Relaxed structures: MgS/In0.6875Ga0.3125As0.1875P0.8125 on GaAs(110)

Each layer is strained to the substrate's lattice, and an alloy is one quasirandom cell.

A superlattice of the two layers (As6Ga10In22Mg32P26S32), relaxed in r2SCAN:
128
Lattice="7.9917 0 0 0 11.302 0 0 0 32.5704" pbc="T T T"
S 1.993 9.755 0.932
Mg 7.985 5.663 1.024
S 5.994 9.753 0.954
Mg 3.996 11.18 0.989
Mg 7.987 11.179 1.047
S 1.995 4.249 1.076
S 5.992 4.239 1.071
Mg 3.998 5.65 1.055
S 0 1.312 3.024
S 3.992 1.304 2.99
Mg 1.997 2.72 2.999
Mg 5.991 2.716 2.998
Mg 1.995 8.386 2.985
Mg 5.992 8.381 2.995
S 3.992 7.004 3.07
S 7.991 6.999 3.059
S 1.997 4.141 4.988
S 5.991 4.141 4.987
Mg 3.994 5.55 5.016
Mg 7.99 5.552 5.017
S 1.997 9.812 4.974
S 5.991 9.814 4.975
Mg 3.994 11.22 4.999
Mg 7.991 11.213 5.009
S 3.994 1.324 6.999
S 7.99 1.332 6.986
Mg 1.997 2.734 6.981
Mg 5.991 2.735 6.983
S 3.994 6.986 6.984
S 7.99 6.981 7
Mg 1.997 8.393 6.97
Mg 5.992 8.391 6.966
S 1.998 4.157 8.962
S 5.992 4.156 8.967
Mg 3.994 5.564 8.962
Mg 7.991 5.567 8.994
S 1.997 9.801 8.969
S 5.992 9.804 8.958
Mg -0.001 11.206 8.96
Mg 3.994 11.212 8.996
S -0.001 1.33 10.934
Mg 2 2.727 10.939
Mg 5.99 2.728 10.946
S 3.995 6.984 10.94
Mg 5.994 8.384 10.943
S 3.994 1.313 11.006
S 7.991 6.973 10.999
Mg 1.996 8.387 10.962
S 2 4.145 12.913
S 5.99 4.137 12.93
Mg 3.997 5.535 12.898
S 1.993 9.808 12.949
S 5.998 9.809 12.917
Mg 7.991 11.201 12.903
Mg 7.99 5.545 12.991
Mg 3.995 11.204 13.016
S 3.993 7.038 14.814
S 0.004 1.352 14.855
Mg 2 2.753 14.918
Mg 5.987 2.751 14.948
Mg 5.991 8.423 14.925
S 0.006 6.989 15
Mg 2.005 8.435 14.97
S 3.984 1.306 15.058
P 1.913 4.307 16.86
P 6.081 4.348 16.871
P 5.875 9.96 16.895
Ga 0.017 5.653 16.99
In 3.982 5.709 16.992
P 2.128 9.886 17.025
In 0.019 11.249 17
Ga 3.991 0.005 17.09
As 0.088 7.147 18.915
P 4.008 1.424 18.976
In 2.041 3 19.013
In 5.953 3.026 19.009
P 3.92 7.204 19.01
Ga 2.047 8.581 18.991
In 5.969 8.643 19.04
As 7.982 1.471 19.066
In 7.977 0.027 21.201
In 4.009 0.077 21.159
P 2.023 4.33 21.158
P 5.971 4.36 21.153
In 0.016 5.835 21.188
In 3.981 5.874 21.153
As 2.004 9.748 21.161
P 5.987 9.836 21.274
P 0.005 1.481 23.232
P 4.006 7.293 23.235
P 3.989 1.414 23.322
In 2.013 2.944 23.25
In 5.978 2.949 23.252
P 7.988 7.253 23.328
Ga 2.013 8.544 23.309
Ga 5.984 8.58 23.276
Ga 3.989 0.043 25.242
Ga 0.008 5.808 25.213
P 5.889 9.966 25.193
In 0.02 0.006 25.254
P 1.908 4.433 25.273
P 6.085 4.455 25.276
In 3.991 5.84 25.284
P 2.113 9.897 25.277
P 4.003 1.397 27.205
As 0.088 7.171 27.224
In 2.031 2.971 27.341
In 5.957 2.989 27.33
Ga 2.048 8.584 27.272
As 7.981 1.422 27.413
P 3.917 7.214 27.385
In 5.966 8.646 27.359
In 4.007 0.112 29.414
As 2.009 9.778 29.43
P 2.015 4.331 29.478
P 5.97 4.372 29.452
In 0.016 5.841 29.469
In 3.973 5.887 29.526
In 7.977 0.049 29.601
P 5.975 9.864 29.586
In 2.002 2.852 31.496
In 5.984 2.872 31.468
Ga 2.002 8.442 31.486
Ga 5.983 8.478 31.489
P 3.998 1.388 31.585
P 7.98 7.205 31.604
P 7.984 1.419 31.692
P 4.002 7.207 31.665
